Relaxed structures from a DFT study of Nb on Mo's site in free-standing monolayer MoS2 (2H) under 4% biaxial tension

They can include metastable forms and reference structures, such as a clean host or a free molecule. Learned potentials proposed many of the starting structures, and made any amorphous part.

A slab (Mo35NbS72, charge +2, net moment 1 μB), relaxed in r2SCAN+rVV10:
108
Lattice="19.7951 0 0 -9.8976 17.1431 0 0 0 19" pbc="T T F"
S 3.3 1.905 7.99
S 6.6 1.903 7.986
S 9.899 1.905 7.988
S 13.196 1.903 7.987
S 16.496 1.905 7.992
S 0 1.968 7.982
S -1.654 4.794 7.985
S 1.655 4.793 7.984
S 4.949 4.763 7.986
S 8.248 4.761 7.988
S 11.548 4.761 7.988
S 14.848 4.763 7.987
S -3.3 7.627 7.984
S 0.001 7.634 7.983
S 3.301 7.628 7.984
S 6.6 7.619 7.987
S 9.898 7.619 7.988
S 13.197 7.618 7.987
S -4.941 10.47 7.984
S -1.647 10.477 7.985
S 1.648 10.478 7.985
S 4.943 10.471 7.984
S 8.247 10.476 7.986
S 11.55 10.476 7.986
S -6.573 13.313 7.985
S -3.285 13.326 7.984
S 0.001 13.331 7.986
S 3.287 13.326 7.984
S 6.574 13.313 7.986
S 9.898 13.333 7.991
S -8.192 16.158 7.982
S -4.918 16.179 7.985
S -1.64 16.187 7.985
S 1.642 16.188 7.985
S 4.919 16.179 7.986
S 8.193 16.159 7.983
Nb 0.001 0 9.498
Mo 9.898 0 9.501
Mo -1.656 2.894 9.499
Mo 1.657 2.894 9.498
Mo 4.949 2.857 9.499
Mo 8.249 2.857 9.5
Mo 11.548 2.857 9.501
Mo 14.847 2.857 9.501
Mo -3.303 5.729 9.5
Mo 0.001 5.737 9.499
Mo 3.305 5.729 9.499
Mo 6.599 5.714 9.5
Mo 9.898 5.714 9.501
Mo 13.197 5.714 9.501
Mo -4.949 8.571 9.501
Mo -1.65 8.577 9.501
Mo 1.651 8.577 9.5
Mo 4.95 8.571 9.5
Mo 8.249 8.571 9.5
Mo 11.547 8.571 9.501
Mo -6.587 11.417 9.5
Mo -3.294 11.425 9.501
Mo 0.001 11.429 9.501
Mo 3.295 11.425 9.501
Mo 6.589 11.417 9.5
Mo 9.898 11.428 9.5
Mo -8.218 14.261 9.499
Mo -4.929 14.274 9.5
Mo -1.643 14.283 9.501
Mo 1.645 14.283 9.501
Mo 4.93 14.274 9.501
Mo 8.22 14.261 9.5
Mo -6.562 17.13 9.499
Mo -3.283 17.139 9.5
Mo 3.285 17.14 9.501
Mo 6.563 17.13 9.5
S 3.3 1.905 11.007
S 6.599 1.903 11.014
S 9.898 1.906 11.014
S 13.197 1.903 11.015
S 16.497 1.905 11.008
S 0.001 1.968 11.015
S -1.654 4.793 11.014
S 1.655 4.793 11.013
S 4.948 4.763 11.013
S 8.248 4.761 11.013
S 11.548 4.762 11.014
S 14.848 4.763 11.014
S -3.3 7.627 11.017
S 0.001 7.633 11.017
S 3.301 7.627 11.016
S 6.6 7.618 11.013
S 9.898 7.62 11.013
S 13.196 7.618 11.014
S -4.942 10.471 11.017
S -1.647 10.477 11.016
S 1.649 10.477 11.016
S 4.943 10.47 11.017
S 8.247 10.476 11.014
S 11.55 10.476 11.014
S -6.573 13.314 11.014
S -3.286 13.326 11.017
S 0.001 13.331 11.017
S 3.288 13.326 11.018
S 6.575 13.314 11.015
S 9.899 13.333 11.008
S -8.192 16.159 11.015
S -4.919 16.179 11.014
S -1.641 16.188 11.017
S 1.642 16.188 11.018
S 4.92 16.179 11.015
S 8.194 16.159 11.016

A slab (Mo35NbS72, charge +1), relaxed in r2SCAN+rVV10:
108
Lattice="19.7951 0 0 -9.8976 17.1431 0 0 0 19" pbc="T T F"
S 3.303 1.906 7.992
S 6.604 1.904 7.987
S 9.899 1.904 7.986
S 13.193 1.903 7.988
S 16.494 1.906 7.993
S 0.001 1.958 7.977
S -1.654 4.787 7.988
S 1.656 4.787 7.987
S 4.951 4.765 7.987
S 8.25 4.762 7.986
S 11.547 4.762 7.986
S 14.845 4.765 7.988
S -3.299 7.629 7.984
S 0.001 7.633 7.983
S 3.3 7.629 7.984
S 6.599 7.619 7.986
S 9.899 7.618 7.986
S 13.198 7.619 7.986
S -4.939 10.471 7.984
S -1.645 10.478 7.984
S 1.647 10.478 7.984
S 4.941 10.471 7.984
S 8.246 10.473 7.988
S 11.551 10.472 7.988
S -6.578 13.315 7.988
S -3.286 13.326 7.984
S 0.001 13.329 7.984
S 3.288 13.326 7.985
S 6.579 13.315 7.989
S 9.898 13.33 7.993
S -8.201 16.163 7.978
S -4.923 16.182 7.988
S -1.64 16.185 7.985
S 1.642 16.185 7.985
S 4.924 16.182 7.989
S 8.202 16.163 7.978
Nb 0.001 0 9.5
Mo -1.656 2.887 9.5
Mo 1.658 2.887 9.499
Mo 4.95 2.857 9.5
Mo 8.251 2.857 9.501
Mo 11.546 2.857 9.502
Mo 14.846 2.857 9.501
Mo -3.302 5.73 9.501
Mo 0.001 5.734 9.5
Mo 3.304 5.73 9.5
Mo 6.6 5.715 9.501
Mo 9.899 5.714 9.502
Mo 13.197 5.715 9.502
Mo -4.945 8.573 9.502
Mo -1.648 8.579 9.501
Mo 1.65 8.579 9.501
Mo 4.947 8.573 9.501
Mo 8.248 8.569 9.501
Mo 11.549 8.569 9.502
Mo -6.586 11.417 9.501
Mo -3.291 11.425 9.502
Mo 0.001 11.428 9.502
Mo 3.293 11.425 9.502
Mo 6.588 11.417 9.501
Mo 9.898 11.427 9.501
Mo -8.224 14.264 9.5
Mo -4.93 14.275 9.501
Mo -1.642 14.281 9.502
Mo 1.644 14.281 9.502
Mo 4.932 14.275 9.502
Mo 8.226 14.264 9.501
Mo -6.568 17.134 9.5
Mo -3.283 17.138 9.501
Mo 0.001 17.139 9.502
Mo 3.284 17.138 9.502
Mo 6.569 17.133 9.501
S 3.302 1.906 11.007
S 6.603 1.904 11.014
S 9.898 1.904 11.017
S 13.194 1.904 11.015
S 16.495 1.906 11.008
S 0.001 1.958 11.022
S -1.654 4.787 11.013
S 1.656 4.787 11.012
S 4.951 4.765 11.014
S 8.249 4.762 11.017
S 11.547 4.762 11.017
S 14.846 4.765 11.015
S -3.298 7.628 11.018
S 0.001 7.632 11.018
S 3.3 7.628 11.018
S 6.599 7.619 11.017
S 9.898 7.618 11.017
S 13.198 7.619 11.017
S -4.94 10.471 11.019
S -1.646 10.477 11.02
S 1.647 10.477 11.02
S 4.942 10.47 11.019
S 8.246 10.473 11.015
S 11.551 10.473 11.015
S -6.578 13.316 11.013
S -3.287 13.326 11.019
S 0.001 13.329 11.02
S 3.288 13.326 11.019
S 6.58 13.316 11.014
S 9.899 13.33 11.008
S -8.2 16.163 11.022
S -4.923 16.182 11.013
S -1.641 16.186 11.019
S 1.642 16.186 11.019
S 4.925 16.182 11.014
S 8.203 16.164 11.023

A slab (Mo35NbS72, charge +1, net moment 2 μB), relaxed in r2SCAN+rVV10:
108
Lattice="19.7951 0 0 -9.8976 17.1431 0 0 0 19" pbc="T T F"
S 3.298 1.904 7.989
S 6.598 1.903 7.983
S 9.898 1.905 7.982
S 13.197 1.903 7.981
S 16.498 1.903 7.988
S 0.001 1.966 7.98
S -1.653 4.791 7.981
S 1.654 4.789 7.983
S 4.947 4.762 7.984
S 8.247 4.761 7.984
S 11.548 4.761 7.983
S 14.848 4.763 7.982
S -3.3 7.626 7.979
S 0 7.631 7.98
S 3.3 7.625 7.981
S 6.599 7.618 7.984
S 9.897 7.62 7.984
S 13.196 7.618 7.983
S -4.943 10.471 7.979
S -1.648 10.476 7.98
S 1.648 10.476 7.98
S 4.943 10.471 7.98
S 8.246 10.477 7.983
S 11.548 10.477 7.983
S -6.576 13.315 7.981
S -3.289 13.327 7.979
S 0 13.331 7.979
S 3.289 13.326 7.978
S 6.577 13.315 7.981
S 9.898 13.334 7.988
S -8.196 16.16 7.981
S -4.923 16.18 7.981
S -1.643 16.188 7.979
S 1.642 16.187 7.978
S 4.922 16.179 7.979
S 8.196 16.16 7.98
Nb 0.001 0 9.504
Mo 9.897 0 9.496
Mo -1.656 2.894 9.499
Mo 1.657 2.891 9.501
Mo 4.949 2.857 9.5
Mo 8.248 2.857 9.497
Mo 11.548 2.857 9.496
Mo 14.847 2.857 9.497
Mo -3.303 5.728 9.497
Mo 0 5.735 9.499
Mo 3.302 5.728 9.499
Mo 6.598 5.713 9.498
Mo 9.897 5.714 9.497
Mo 13.197 5.713 9.497
Mo -4.949 8.571 9.497
Mo -1.65 8.576 9.497
Mo 1.65 8.577 9.497
Mo 4.948 8.571 9.498
Mo 8.248 8.571 9.498
Mo 11.547 8.571 9.497
Mo -6.588 11.418 9.497
Mo -3.295 11.425 9.496
Mo 0 11.428 9.496
Mo 3.295 11.425 9.496
Mo 6.588 11.418 9.497
Mo 9.897 11.428 9.498
Mo -8.221 14.261 9.499
Mo -4.932 14.276 9.498
Mo -1.644 14.283 9.496
Mo 1.645 14.283 9.495
Mo 4.931 14.275 9.497
Mo 8.222 14.261 9.499
Mo -6.564 17.133 9.5
Mo -3.285 17.139 9.498
Mo 3.285 17.138 9.496
Mo 6.563 17.13 9.498
S 3.3 1.904 11.011
S 6.6 1.902 11.013
S 9.899 1.904 11.01
S 13.197 1.902 11.011
S 16.496 1.904 11.008
S -0.001 1.969 11.022
S -1.655 4.792 11.016
S 1.654 4.791 11.017
S 4.947 4.763 11.014
S 8.248 4.761 11.011
S 11.548 4.761 11.01
S 14.848 4.762 11.012
S -3.3 7.627 11.014
S 0 7.632 11.016
S 3.3 7.627 11.015
S 6.599 7.619 11.012
S 9.898 7.619 11.011
S 13.196 7.618 11.011
S -4.942 10.471 11.014
S -1.648 10.477 11.013
S 1.648 10.477 11.013
S 4.942 10.472 11.015
S 8.246 10.476 11.013
S 11.549 10.476 11.012
S -6.575 13.314 11.015
S -3.288 13.327 11.014
S 0 13.331 11.012
S 3.288 13.327 11.014
S 6.575 13.315 11.015
S 9.898 13.332 11.01
S -8.193 16.158 11.021
S -4.921 16.179 11.016
S -1.642 16.187 11.014
S 1.642 16.187 11.013
S 4.919 16.178 11.014
S 8.193 16.158 11.021

A slab (Mo35NbS72, net moment 1 μB), relaxed in r2SCAN+rVV10:
108
Lattice="19.7951 0 0 -9.8976 17.1431 0 0 0 19" pbc="T T F"
S 3.302 1.906 7.992
S 6.602 1.904 7.985
S 9.897 1.905 7.98
S 13.194 1.904 7.98
S 16.496 1.907 7.987
S 0.002 1.957 7.975
S -1.653 4.786 7.984
S 1.655 4.785 7.987
S 4.95 4.765 7.986
S 8.248 4.762 7.983
S 11.547 4.763 7.981
S 14.847 4.766 7.982
S -3.298 7.628 7.979
S 0.001 7.631 7.981
S 3.3 7.627 7.981
S 6.598 7.619 7.983
S 9.898 7.619 7.982
S 13.198 7.62 7.981
S -4.94 10.472 7.979
S -1.646 10.478 7.978
S 1.648 10.477 7.978
S 4.942 10.471 7.979
S 8.246 10.474 7.983
S 11.551 10.474 7.983
S -6.58 13.318 7.984
S -3.289 13.328 7.979
S 0 13.33 7.977
S 3.289 13.327 7.977
S 6.582 13.317 7.981
S 9.899 13.331 7.988
S -8.202 16.165 7.975
S -4.926 16.184 7.985
S -1.642 16.187 7.979
S 1.642 16.186 7.977
S 4.927 16.183 7.98
S 8.205 16.165 7.973
Nb 0.001 0 9.502
Mo -1.657 2.887 9.499
Mo 1.659 2.886 9.503
Mo 4.951 2.858 9.502
Mo 8.251 2.857 9.499
Mo 11.547 2.857 9.496
Mo 14.846 2.858 9.496
Mo -3.301 5.729 9.498
Mo 0.001 5.733 9.501
Mo 3.303 5.729 9.501
Mo 6.6 5.716 9.5
Mo 9.898 5.714 9.498
Mo 13.197 5.716 9.497
Mo -4.945 8.573 9.498
Mo -1.648 8.579 9.498
Mo 1.65 8.579 9.499
Mo 4.947 8.573 9.499
Mo 8.248 8.57 9.499
Mo 11.548 8.57 9.498
Mo -6.586 11.419 9.498
Mo -3.292 11.425 9.497
Mo 0.001 11.429 9.497
Mo 3.293 11.426 9.496
Mo 6.588 11.419 9.497
Mo 9.898 11.427 9.498
Mo -8.226 14.264 9.5
Mo -4.932 14.277 9.499
Mo -1.643 14.282 9.497
Mo 1.645 14.282 9.495
Mo 4.934 14.277 9.495
Mo 8.228 14.264 9.498
Mo -6.568 17.136 9.502
Mo -3.284 17.138 9.5
Mo 0.001 17.14 9.496
Mo 3.286 17.138 9.494
Mo 6.57 17.135 9.496
S 3.303 1.906 11.012
S 6.604 1.903 11.015
S 9.9 1.904 11.014
S 13.194 1.903 11.011
S 16.493 1.906 11.007
S 0 1.958 11.027
S -1.655 4.786 11.015
S 1.655 4.786 11.017
S 4.951 4.766 11.017
S 8.25 4.762 11.016
S 11.548 4.762 11.014
S 14.846 4.765 11.012
S -3.299 7.628 11.017
S 0 7.633 11.018
S 3.3 7.629 11.018
S 6.599 7.62 11.016
S 9.899 7.619 11.015
S 13.198 7.619 11.014
S -4.94 10.472 11.016
S -1.645 10.479 11.016
S 1.648 10.479 11.016
S 4.942 10.473 11.016
S 8.246 10.474 11.013
S 11.551 10.474 11.013
S -6.579 13.317 11.014
S -3.287 13.327 11.016
S 0.002 13.33 11.015
S 3.289 13.328 11.014
S 6.58 13.318 11.011
S 9.898 13.33 11.009
S -8.201 16.163 11.027
S -4.924 16.182 11.015
S -1.64 16.186 11.016
S 1.643 16.186 11.013
S 4.926 16.183 11.01
S 8.202 16.164 11.025

A slab (Mo35NbS72, charge +1), relaxed in HSE06:
108
Lattice="19.6581 0 0 -9.829 17.0244 0 0 0 19" pbc="T T F"
S 3.281 1.893 8.005
S 6.558 1.892 7.998
S 9.828 1.892 7.993
S 13.099 1.893 7.993
S 16.378 1.895 8
S 0.001 1.953 7.99
S 4.917 4.733 7.997
S 8.192 4.729 7.994
S 11.465 4.73 7.993
S 14.74 4.735 7.995
S -1.645 4.761 7.997
S 1.645 4.759 7.999
S -3.277 7.578 7.992
S 0 7.583 7.992
S 3.277 7.577 7.992
S 6.553 7.565 7.993
S 9.829 7.564 7.993
S 13.105 7.566 7.994
S -4.905 10.397 7.992
S -1.635 10.405 7.991
S 1.635 10.405 7.99
S 4.905 10.396 7.99
S 8.188 10.398 7.994
S 11.471 10.398 7.996
S -6.529 13.22 7.999
S -3.262 13.233 7.992
S 0 13.237 7.99
S 3.261 13.232 7.989
S 6.53 13.219 7.994
S 9.83 13.236 8.001
S -8.136 16.048 7.991
S 8.14 16.048 7.987
S -4.884 16.069 7.999
S -1.628 16.074 7.992
S 1.627 16.074 7.99
S 4.884 16.069 7.993
Nb 0.001 0 9.5
Mo 4.917 2.838 9.504
Mo 8.194 2.838 9.503
Mo 11.465 2.838 9.5
Mo 14.742 2.839 9.499
Mo -1.647 2.874 9.5
Mo 1.646 2.873 9.503
Mo -3.283 5.693 9.501
Mo 0 5.699 9.502
Mo 3.282 5.692 9.503
Mo 6.555 5.676 9.502
Mo 9.829 5.675 9.502
Mo 13.103 5.677 9.501
Mo -4.912 8.514 9.502
Mo -1.637 8.521 9.502
Mo 1.638 8.521 9.502
Mo 4.912 8.513 9.501
Mo 8.19 8.509 9.501
Mo 11.467 8.509 9.502
Mo -6.54 11.335 9.502
Mo -3.268 11.345 9.502
Mo 0 11.349 9.502
Mo 3.269 11.345 9.5
Mo 6.54 11.335 9.499
Mo 9.829 11.348 9.5
Mo -8.164 14.161 9.501
Mo -4.893 14.175 9.503
Mo -1.63 14.182 9.502
Mo 1.631 14.182 9.5
Mo 4.894 14.175 9.497
Mo 8.164 14.162 9.498
Mo -6.517 17.013 9.504
Mo -3.257 17.02 9.503
Mo 0 17.021 9.501
Mo 3.258 17.021 9.498
Mo 6.517 17.013 9.496
S 3.28 1.894 11.001
S 6.559 1.892 11.009
S 9.83 1.892 11.01
S 13.1 1.891 11.005
S 16.377 1.893 10.996
S -0.002 1.951 11.012
S 4.918 4.734 11.009
S 8.193 4.73 11.011
S 11.466 4.729 11.01
S 14.74 4.733 11.007
S -1.646 4.759 11.005
S 1.644 4.759 11.006
S -3.278 7.577 11.012
S 0 7.583 11.012
S 3.278 7.578 11.012
S 6.553 7.567 11.01
S 9.829 7.565 11.01
S 13.105 7.566 11.01
S -4.905 10.397 11.012
S -1.634 10.406 11.013
S 1.636 10.406 11.012
S 4.906 10.398 11.01
S 8.187 10.399 11.006
S 11.469 10.399 11.007
S -6.53 13.22 11.006
S -3.261 13.233 11.013
S 0.001 13.237 11.012
S 3.263 13.233 11.009
S 6.529 13.221 11.001
S 9.828 13.237 10.998
S -8.139 16.048 11.012
S 8.138 16.048 11.008
S -4.884 16.069 11.007
S -1.627 16.074 11.012
S 1.629 16.074 11.009
S 4.885 16.069 11.001

A slab (Mo35NbS72, net moment 1 μB), relaxed in HSE06:
108
Lattice="19.6581 0 0 -9.829 17.0244 0 0 0 19" pbc="T T F"
S 3.28 1.894 8
S 6.557 1.891 7.992
S 9.829 1.892 7.988
S 13.101 1.892 7.989
S 16.379 1.894 7.997
S 0.001 1.952 7.987
S 4.916 4.733 7.993
S 8.192 4.73 7.989
S 11.466 4.73 7.988
S 14.742 4.734 7.99
S -1.644 4.759 7.992
S 1.644 4.758 7.994
S -3.277 7.576 7.987
S 0 7.581 7.988
S 3.277 7.575 7.988
S 6.553 7.566 7.99
S 9.829 7.565 7.989
S 13.105 7.566 7.989
S -4.906 10.398 7.987
S -1.635 10.405 7.986
S 1.635 10.405 7.986
S 4.907 10.397 7.986
S 8.189 10.399 7.991
S 11.47 10.4 7.991
S -6.531 13.221 7.993
S -3.264 13.234 7.987
S 0 13.237 7.985
S 3.264 13.233 7.985
S 6.531 13.221 7.99
S 9.83 13.236 7.998
S -8.138 16.048 7.987
S 8.14 16.048 7.985
S -4.887 16.069 7.993
S -1.63 16.074 7.986
S 1.629 16.074 7.985
S 4.886 16.069 7.989
Nb 0.001 -0.001 9.501
Mo 4.918 2.839 9.501
Mo 8.194 2.838 9.499
Mo 11.466 2.838 9.497
Mo 14.741 2.839 9.497
Mo -1.648 2.873 9.5
Mo 1.648 2.872 9.502
Mo -3.281 5.692 9.499
Mo 0 5.697 9.5
Mo 3.281 5.692 9.501
Mo 6.555 5.676 9.5
Mo 9.829 5.675 9.498
Mo 13.104 5.676 9.498
Mo -4.912 8.513 9.498
Mo -1.638 8.52 9.499
Mo 1.638 8.52 9.499
Mo 4.913 8.513 9.499
Mo 8.191 8.51 9.499
Mo 11.468 8.51 9.499
Mo -6.54 11.336 9.499
Mo -3.269 11.345 9.498
Mo 0 11.349 9.497
Mo 3.269 11.346 9.497
Mo 6.54 11.337 9.498
Mo 9.829 11.346 9.499
Mo -8.166 14.16 9.5
Mo -4.895 14.176 9.499
Mo -1.631 14.182 9.497
Mo 1.631 14.182 9.496
Mo 4.895 14.176 9.496
Mo 8.166 14.161 9.499
Mo -6.517 17.015 9.501
Mo -3.259 17.02 9.499
Mo 0 17.022 9.497
Mo 3.259 17.02 9.496
Mo 6.517 17.014 9.497
S 3.281 1.894 11.003
S 6.559 1.891 11.007
S 9.83 1.891 11.007
S 13.101 1.891 11.004
S 16.377 1.893 10.999
S -0.001 1.952 11.015
S 4.917 4.734 11.008
S 8.193 4.729 11.008
S 11.467 4.729 11.007
S 14.741 4.733 11.006
S -1.645 4.759 11.007
S 1.644 4.759 11.008
S -3.277 7.577 11.01
S 0 7.582 11.011
S 3.277 7.577 11.011
S 6.553 7.566 11.008
S 9.829 7.565 11.008
S 13.105 7.566 11.008
S -4.906 10.397 11.01
S -1.635 10.406 11.01
S 1.636 10.406 11.009
S 4.906 10.398 11.009
S 8.188 10.4 11.006
S 11.47 10.399 11.007
S -6.53 13.22 11.007
S -3.262 13.233 11.01
S 0.001 13.238 11.009
S 3.263 13.234 11.008
S 6.53 13.221 11.005
S 9.828 13.236 11.001
S -8.138 16.047 11.015
S 8.137 16.048 11.013
S -4.885 16.069 11.007
S -1.628 16.074 11.009
S 1.629 16.074 11.007
S 4.885 16.069 11.004

A slab (Mo35NbS72, charge -1), relaxed in r2SCAN+rVV10:
108
Lattice="19.7951 0 0 -9.8976 17.1431 0 0 0 19" pbc="T T F"
S 3.3 1.904 7.986
S 6.599 1.902 7.983
S 9.898 1.902 7.98
S 13.197 1.902 7.981
S 16.496 1.904 7.984
S 0.001 1.95 7.965
S -1.652 4.777 7.98
S 1.653 4.777 7.981
S 4.947 4.763 7.983
S 8.248 4.761 7.981
S 11.548 4.761 7.981
S 14.848 4.763 7.982
S -3.298 7.625 7.979
S 0 7.625 7.979
S 3.298 7.624 7.979
S 6.597 7.619 7.982
S 9.898 7.619 7.981
S 13.198 7.62 7.981
S -4.943 10.473 7.979
S -1.647 10.477 7.978
S 1.648 10.476 7.978
S 4.943 10.473 7.979
S 8.246 10.476 7.983
S 11.55 10.476 7.983
S -6.586 13.322 7.981
S -3.293 13.329 7.979
S 0 13.33 7.978
S 3.294 13.329 7.978
S 6.588 13.322 7.98
S 9.898 13.332 7.985
S -8.207 16.167 7.966
S -4.934 16.185 7.981
S -1.645 16.186 7.978
S 1.645 16.185 7.977
S 4.935 16.184 7.979
S 8.209 16.167 7.966
Nb 0.001 -0.001 9.501
Mo -1.659 2.879 9.499
Mo 1.66 2.879 9.5
Mo 4.95 2.857 9.499
Mo 8.249 2.855 9.498
Mo 11.547 2.855 9.497
Mo 14.846 2.857 9.497
Mo -3.299 5.726 9.498
Mo 0 5.726 9.499
Mo 3.299 5.725 9.499
Mo 6.598 5.714 9.498
Mo 9.898 5.714 9.498
Mo 13.198 5.714 9.497
Mo -4.945 8.573 9.498
Mo -1.648 8.576 9.498
Mo 1.649 8.576 9.498
Mo 4.946 8.573 9.498
Mo 8.247 8.571 9.498
Mo 11.548 8.571 9.498
Mo -6.588 11.422 9.499
Mo -3.294 11.426 9.497
Mo 0 11.428 9.497
Mo 3.295 11.426 9.497
Mo 6.588 11.422 9.498
Mo 9.898 11.427 9.499
Mo -8.233 14.265 9.5
Mo -4.938 14.279 9.499
Mo -1.645 14.281 9.497
Mo 1.646 14.281 9.496
Mo 4.939 14.279 9.497
Mo 8.234 14.265 9.5
Mo -6.573 17.139 9.5
Mo -3.289 17.137 9.498
Mo 0 17.139 9.497
Mo 3.29 17.136 9.496
Mo 6.574 17.139 9.498
S 3.301 1.905 11.014
S 6.6 1.902 11.014
S 9.898 1.902 11.014
S 13.196 1.901 11.012
S 16.495 1.905 11.012
S 0 1.951 11.034
S -1.653 4.778 11.017
S 1.653 4.777 11.018
S 4.948 4.763 11.015
S 8.248 4.761 11.014
S 11.548 4.76 11.014
S 14.848 4.763 11.014
S -3.298 7.625 11.017
S 0 7.626 11.016
S 3.298 7.625 11.017
S 6.597 7.619 11.015
S 9.898 7.619 11.015
S 13.198 7.619 11.014
S -4.942 10.473 11.017
S -1.647 10.477 11.016
S 1.648 10.477 11.016
S 4.942 10.473 11.017
S 8.245 10.475 11.014
S 11.55 10.475 11.014
S -6.585 13.321 11.018
S -3.292 13.329 11.016
S 0.001 13.33 11.016
S 3.293 13.329 11.015
S 6.586 13.322 11.016
S 9.898 13.331 11.014
S -8.206 16.166 11.035
S -4.933 16.185 11.017
S -1.644 16.185 11.016
S 1.645 16.185 11.015
S 4.933 16.184 11.016
S 8.208 16.167 11.034

A slab (Mo35NbS72, charge -1), relaxed in HSE06:
108
Lattice="19.6581 0 0 -9.829 17.0244 0 0 0 19" pbc="T T F"
S 0.001 1.94 7.974
S 3.279 1.892 7.997
S 6.554 1.89 7.992
S 9.828 1.891 7.988
S 13.104 1.89 7.987
S 16.381 1.893 7.992
S -1.641 4.745 7.989
S 1.642 4.744 7.99
S 4.914 4.731 7.993
S 8.19 4.729 7.99
S 11.467 4.73 7.988
S 14.745 4.732 7.989
S -3.275 7.573 7.987
S 0 7.573 7.988
S 3.275 7.572 7.988
S 6.552 7.567 7.99
S 9.829 7.567 7.99
S 13.107 7.568 7.99
S -4.909 10.402 7.988
S -1.636 10.405 7.987
S 1.636 10.404 7.986
S 4.909 10.4 7.986
S 8.189 10.403 7.991
S 11.47 10.403 7.992
S -6.541 13.23 7.99
S -3.272 13.238 7.988
S -0.001 13.238 7.985
S 3.271 13.237 7.985
S 6.542 13.23 7.986
S 9.83 13.239 7.994
S -8.148 16.054 7.974
S -4.9 16.074 7.99
S -1.634 16.075 7.986
S 1.633 16.074 7.984
S 4.9 16.074 7.985
S 8.151 16.054 7.971
Nb 0 0 9.501
Mo 4.917 2.839 9.501
Mo 8.192 2.837 9.498
Mo 11.466 2.837 9.496
Mo 14.741 2.839 9.496
Mo -1.65 2.862 9.499
Mo 1.65 2.861 9.502
Mo -3.277 5.687 9.498
Mo 0 5.687 9.5
Mo 3.277 5.686 9.5
Mo 6.553 5.676 9.5
Mo 9.829 5.675 9.498
Mo 13.106 5.676 9.497
Mo -4.912 8.514 9.498
Mo -1.637 8.517 9.498
Mo 1.638 8.517 9.498
Mo 4.912 8.514 9.498
Mo 8.19 8.512 9.499
Mo 11.468 8.512 9.499
Mo -6.543 11.343 9.5
Mo -3.271 11.347 9.498
Mo 0 11.349 9.496
Mo 3.272 11.347 9.496
Mo 6.543 11.343 9.498
Mo 9.829 11.347 9.499
Mo -8.176 14.164 9.501
Mo -4.904 14.181 9.5
Mo -1.634 14.184 9.497
Mo 1.634 14.183 9.495
Mo 4.904 14.181 9.495
Mo 8.176 14.164 9.498
Mo -6.525 17.022 9.502
Mo -3.266 17.019 9.499
Mo 0 17.021 9.496
Mo 3.266 17.019 9.494
Mo 6.526 17.022 9.496
S -0.001 1.94 11.028
S 3.279 1.893 11.007
S 6.556 1.889 11.008
S 9.83 1.889 11.005
S 13.104 1.889 11.003
S 16.378 1.892 11.002
S -1.642 4.745 11.01
S 1.642 4.745 11.011
S 4.914 4.732 11.008
S 8.191 4.729 11.007
S 11.468 4.728 11.006
S 14.744 4.731 11.005
S -3.275 7.573 11.009
S 0 7.574 11.009
S 3.275 7.574 11.01
S 6.551 7.567 11.008
S 9.829 7.566 11.007
S 13.107 7.567 11.007
S -4.908 10.401 11.009
S -1.635 10.405 11.008
S 1.636 10.406 11.007
S 4.908 10.402 11.008
S 8.188 10.403 11.007
S 11.47 10.403 11.007
S -6.54 13.229 11.011
S -3.269 13.237 11.008
S 0.001 13.239 11.006
S 3.27 13.238 11.005
S 6.54 13.23 11.007
S 9.828 13.238 11.005
S -8.149 16.054 11.029
S -4.898 16.073 11.011
S -1.632 16.074 11.008
S 1.634 16.074 11.005
S 4.898 16.073 11.006
S 8.148 16.054 11.025
